Relaxed structures: R3m KNO3(11-20) on P-4m2 Ga2AsP(100) [zincblende (110)]

4 cells of KNO3(11-20) on 5 of Ga2AsP(100), with [1-100] along [02-1]; the film is strained by +3.2% and +1.9% in the plane and −1.2% along its normal. The learned potential PET-MAD placed the film on the substrate, for up to three pairs of terminations. DFT then relaxed up to 6 Å on each side of the interface, with the rest of the substrate held and the rest of the film rigid, and the same atoms of each slab alone.

The interface (As30Ga60K28N28O84P30), relaxed in r2SCAN+rVV10:
260
Lattice="-7.8245 5.5611 0 -3.9122 -11.1223 0 0 0 56" pbc="T T F"
As -3.912 -10.952 7.181
As -7.824 -5.391 7.181
As -3.912 -5.391 7.181
As -7.824 0.17 7.181
As -3.912 0.17 7.181
Ga -9.781 -6.575 7.917
Ga -5.869 -6.575 7.917
Ga -9.781 -1.014 7.917
Ga -5.869 -1.014 7.917
Ga -1.956 -1.014 7.917
Ga -3.906 -9.687 9.303
Ga -7.818 -4.126 9.303
Ga -3.906 -4.126 9.303
Ga -7.818 1.435 9.303
Ga -3.906 1.435 9.303
P -5.863 -8.339 9.45
P -9.775 -2.777 9.45
P -5.863 -2.777 9.45
P -1.951 -2.777 9.45
P -5.863 2.784 9.45
As -3.908 -11.084 11.343
As -7.821 -5.523 11.343
As -3.908 -5.523 11.343
As -7.821 0.038 11.343
As -3.908 0.038 11.343
Ga -5.864 -6.972 11.4
Ga -9.776 -1.411 11.4
Ga -5.864 -1.411 11.4
Ga -1.952 -1.411 11.4
Ga -5.864 4.15 11.4
Ga -3.912 -9.683 13.328
P -5.868 -8.342 13.328
Ga -7.825 -4.122 13.328
Ga -3.912 -4.122 13.328
P -9.781 -2.781 13.328
P -5.868 -2.781 13.328
P -1.956 -2.781 13.328
Ga -7.825 1.439 13.328
Ga -3.912 1.439 13.328
P -5.868 2.781 13.328
Ga -5.868 -7 15.284
As -7.824 -5.561 15.284
As -3.912 -5.561 15.284
Ga -9.781 -1.439 15.284
Ga -5.868 -1.439 15.284
Ga -1.956 -1.439 15.284
As -7.824 0 15.284
As -3.912 0 15.284
As 0 0 15.284
Ga -5.868 4.122 15.284
Ga -3.912 -9.683 17.24
P -5.868 -8.342 17.24
Ga -7.825 -4.122 17.24
Ga -3.912 -4.122 17.24
P -9.781 -2.781 17.24
P -5.868 -2.781 17.24
P -1.956 -2.781 17.24
Ga -7.825 1.439 17.24
Ga -3.912 1.439 17.24
P -5.868 2.781 17.24
Ga -5.868 -7 19.196
As -7.824 -5.561 19.196
As -3.912 -5.561 19.196
Ga -9.781 -1.439 19.196
Ga -5.868 -1.439 19.196
Ga -1.956 -1.439 19.196
As -7.824 0 19.196
As -3.912 0 19.196
As 0 0 19.196
Ga -5.868 4.122 19.196
Ga -3.912 -9.683 21.152
P -5.868 -8.342 21.152
Ga -7.825 -4.122 21.152
Ga -3.912 -4.122 21.152
P -9.781 -2.781 21.152
P -5.868 -2.781 21.152
P -1.956 -2.781 21.152
Ga -7.825 1.439 21.152
Ga -3.912 1.439 21.152
P -5.868 2.781 21.152
Ga -5.868 -7 23.108
As -7.824 -5.561 23.108
As -3.912 -5.561 23.108
Ga -9.781 -1.439 23.108
Ga -5.868 -1.439 23.108
Ga -1.956 -1.439 23.108
As -7.824 0 23.108
As -3.912 0 23.108
As 0 0 23.108
Ga -5.868 4.122 23.108
Ga -3.921 -9.672 25.039
Ga -3.908 -4.102 25.042
P -5.874 2.766 25.046
P -5.88 -8.339 25.059
Ga -7.814 -4.122 25.071
P -9.778 -2.783 25.06
P -5.863 -2.756 25.079
P -1.962 -2.761 25.07
Ga -7.839 1.43 25.077
Ga -3.918 1.419 25.096
Ga -5.879 -6.986 27.013
As -7.846 -5.573 27.032
As -3.898 -5.601 26.984
As -7.834 -0.023 27.049
Ga -5.871 4.085 27.008
As -7.836 5.509 26.971
Ga -9.765 -1.482 27.051
Ga -1.996 -1.451 27.07
Ga -5.856 -1.425 27.067
As -3.912 0.044 27.132
Ga -3.904 -9.331 28.454
Ga -3.896 -3.775 28.512
Ga -7.854 -3.942 28.812
Ga -7.882 1.644 28.796
Ga -3.904 1.804 28.856
P -5.928 2.96 29.037
P -5.787 -8.138 29.069
P -9.806 -2.657 29.115
P -5.875 -2.704 29.057
P -1.994 -2.64 29.096
O -7.439 -5.112 30.542
O -7.618 0.518 30.629
O -3.695 1.08 30.919
O -1.868 -5.191 31.325
K -4.67 -5.95 31.532
O -0.763 -1.039 31.501
N -8.501 0.131 31.495
N -7.742 -4.685 31.708
K -5.318 -1.13 31.745
K -3.534 -9.848 31.816
N -3.263 1.916 31.783
O -7.733 -8.106 31.909
O -8.672 -3.882 31.868
K -6.503 2.732 32.067
O -2.775 -1.419 32.23
N -1.55 -1.617 32.272
O -8.055 -0.452 32.507
O -2.282 1.621 32.49
O -7.057 -5.075 32.675
O -1.073 -2.421 33.128
O -4.378 -3.809 33.319
O -3.178 -7.638 33.368
O -9.927 -6.117 33.481
O -5.042 0.841 33.578
O -5.705 -2.4 34.318
O -4.833 -6.729 34.446
K -1.806 -4.525 34.448
N -4.801 -3.28 34.363
K -8.431 -2.909 34.405
O -3.788 -10.747 34.502
N -3.758 -7.368 34.451
K -7.499 -7.148 34.473
N -10.579 -5.899 34.532
K -2.641 -0.215 34.607
N -5.689 1.001 34.645
O -6.782 1.608 34.626
O -3.232 -7.706 35.538
O -4.306 -3.598 35.477
O -10.169 -6.367 35.618
O -5.22 0.586 35.728
O -6.223 -9.138 36.097
O -7.201 -4.967 36.097
O -1.333 -2.187 36.097
O -8.179 -0.796 36.097
K -3.675 -9.969 37.189
N -6.735 -8.772 37.19
O -7.74 -8.005 37.19
K -4.654 -5.798 37.189
O -1.871 -5.224 37.19
N -7.713 -4.601 37.19
O -8.718 -3.834 37.19
N -1.845 -1.821 37.19
K -5.632 -1.627 37.189
O -2.849 -1.053 37.19
N -8.691 -0.431 37.19
K -6.61 2.544 37.189
O -6.22 -9.135 38.282
O -7.198 -4.964 38.282
O -1.33 -2.183 38.282
O -8.176 -0.793 38.282
O -3.289 -7.748 38.783
O -10.136 -6.357 38.783
O -4.267 -3.577 38.783
O -5.245 0.594 38.783
O -3.828 -10.785 39.876
N -3.801 -7.382 39.876
K -7.588 -7.188 39.875
O -4.806 -6.614 39.876
N -10.648 -5.992 39.876
K -1.719 -4.407 39.875
N -4.779 -3.211 39.876
K -8.566 -3.017 39.875
O -5.784 -2.444 39.876
K -2.697 -0.237 39.875
N -5.757 0.96 39.876
O -6.762 1.727 39.876
O -3.286 -7.744 40.968
O -10.132 -6.354 40.968
O -4.264 -3.573 40.968
O -5.242 0.597 40.968
O -6.223 -9.138 41.469
O -7.201 -4.967 41.469
O -1.333 -2.187 41.469
O -8.179 -0.796 41.469
K -3.675 -9.969 42.56
N -6.735 -8.772 42.562
O -7.74 -8.005 42.562
K -4.654 -5.798 42.56
O -1.871 -5.224 42.562
N -7.713 -4.601 42.562
O -8.718 -3.834 42.562
N -1.845 -1.821 42.562
K -5.632 -1.627 42.56
O -2.849 -1.053 42.562
N -8.691 -0.431 42.562
K -6.61 2.544 42.56
O -6.22 -9.135 43.654
O -7.198 -4.964 43.654
O -1.33 -2.183 43.654
O -8.176 -0.793 43.654
O -3.298 -7.758 44.18
O -10.144 -6.368 44.18
O -4.276 -3.587 44.18
O -5.254 0.583 44.18
O -3.823 -10.83 45.293
N -3.794 -7.405 45.273
K -7.57 -7.16 45.272
O -4.801 -6.66 45.293
N -10.64 -6.015 45.273
K -1.702 -4.379 45.272
N -4.772 -3.235 45.273
K -8.548 -2.989 45.272
O -5.779 -2.489 45.293
K -2.68 -0.208 45.272
N -5.75 0.936 45.273
O -6.757 1.682 45.293
O -3.256 -7.756 46.347
O -10.102 -6.366 46.347
O -4.234 -3.586 46.347
O -5.212 0.585 46.347
O -6.136 -9.156 46.883
O -7.114 -4.985 46.883
O -1.246 -2.204 46.883
O -8.092 -0.814 46.883
N -6.501 -8.483 47.882
N -7.479 -4.312 47.882
N -1.61 -1.532 47.882
N -8.457 -0.141 47.882
K -3.575 -9.931 47.953
O -7.678 -8.074 47.96
K -4.553 -5.761 47.953
O -8.656 -3.903 47.96
K -5.531 -1.59 47.953
O -2.787 -1.123 47.96
O -9.634 0.267 47.96
K -6.509 2.581 47.953
O -5.666 -8.2 48.772
O -6.644 -4.029 48.772
O -0.776 -1.248 48.772
O -7.622 0.142 48.772
